Relaxed structures from a DFT study of these cases:
- the sublimation Ga2(OSiMe3)2Cl4(s) → Ga2(OSiMe3)2Cl4(g); molecular crystal, 2 formula units per primitive cell, hypothetical packing copied from the Al analogue
- the sublimation 1/2 Ga2(OSiMe3)2Cl4(s) → GaC3Cl2H9OSi(g); molecular crystal, 2 formula units per primitive cell, hypothetical packing copied from the Al analogue
- gaseous Ga2(OSiMe3)2Cl4 in the saturated vapor over solid Ga2(OSiMe3)2Cl4; molecular crystal, 2 formula units per primitive cell, hypothetical packing copied from the Al analogue
- gaseous GaC3Cl2H9OSi in the saturated vapor over solid Ga2(OSiMe3)2Cl4; molecular crystal, 2 formula units per primitive cell, hypothetical packing copied from the Al analogue
- gaseous GaC3Cl2H9OSi, the monomer of Ga2(OSiMe3)2Cl4; 2 formula units per primitive cell, hypothetical packing copied from the Al analogue

They can include metastable forms, forms that only their symmetry keeps from distorting, and reference structures, such as a clean host or a free molecule. Many lattices were held, and may come from another functional.

The crystal (GaC3Cl2H9OSi), relaxed in rev-vdW-DF2 with the lattice free:
{"group": "P2_1/c", "cell": {"a": 6.79, "b": 9.307, "c": 14.845, "beta": 105.2}, "sites": [["C", "4e", 0.1164, 0.6698, 0.4338], ["C", "4e", 0.1866, 0.6596, 0.7612], ["C", "4e", 0.4801, 0.1356, 0.1212], ["Cl", "4e", 0.2022, 0.5086, 0.1285], ["Cl", "4e", 0.3409, 0.2363, 0.3477], ["Ga", "4e", 0.4612, 0.5697, 0.0794], ["H", "4e", 0.0045, 0.244, 0.0586], ["H", "4e", 0.0433, 0.5773, 0.3915], ["H", "4e", 0.0768, 0.5748, 0.7664], ["H", "4e", 0.1062, 0.7405, 0.7108], ["H", "4e", 0.1951, 0.628, 0.5036], ["H", "4e", 0.3062, 0.6119, 0.7326], ["H", "4e", 0.3706, 0.1856, 0.1547], ["H", "4e", 0.3989, 0.107, 0.0488], ["H", "4e", 0.4636, 0.5355, 0.341], ["O", "4e", 0.3973, 0.5965, 0.9474], ["Si", "4e", 0.3015, 0.7422, 0.8778]]}

A free molecule (6 C, 4 Cl, 2 Ga, 18 H, 2 O and 2 Si atoms), relaxed in rev-vdW-DF2:
34
pbc="F F F"
H 3.432 2.067 0.687
H 3.459 3.595 -0.23
H 2.143 3.276 0.917
H 3.529 0.38 -1.981
H 2.294 0.648 -3.237
H 3.558 1.864 -2.967
H -0.022 3.684 -1.276
H 1.212 4.042 -2.512
H 0.033 2.732 -2.781
H -3.432 -2.067 -0.687
H -3.459 -3.595 0.23
H -2.143 -3.276 -0.917
H -3.529 -0.38 1.981
H -2.294 -0.648 3.237
H -3.558 -1.864 2.967
H 0.022 -3.684 1.276
H -1.212 -4.042 2.512
H -0.033 -2.732 2.781
Cl -1.374 2.438 1.403
Cl 1.218 0.265 2.871
Cl 1.374 -2.438 -1.403
Cl -1.218 -0.265 -2.871
O 0.881 0.792 -0.469
O -0.881 -0.792 0.469
C 2.802 2.806 0.169
C 2.897 1.143 -2.459
C 0.653 3.23 -2.019
C -2.802 -2.806 -0.169
C -2.897 -1.143 2.459
C -0.653 -3.23 2.019
Si 1.821 2.021 -1.212
Si -1.821 -2.021 1.212
Ga -0.044 0.769 1.215
Ga 0.044 -0.769 -1.215

A free molecule (3 C, 2 Cl, 1 Ga, 9 H, 1 O and 1 Si atoms), relaxed in rev-vdW-DF2:
17
pbc="F F F"
H 1.9 0.837 -1.383
H 1.373 2.149 -0.304
H 2.168 0.712 0.375
H -0.998 0.568 -2.539
H -2.369 0.281 -1.44
H -1.575 1.876 -1.476
H -0.223 0.212 2.292
H -1.077 1.637 1.66
H -1.876 0.049 1.643
Cl 2.124 -2.192 2.079
Cl 0.769 -4.67 -0.258
O -0.043 -1.427 -0.426
Ga 0.885 -2.664 0.41
C 1.461 1.054 -0.397
C -1.397 0.79 -1.537
C -0.91 0.559 1.504
Si -0.212 0.231 -0.204
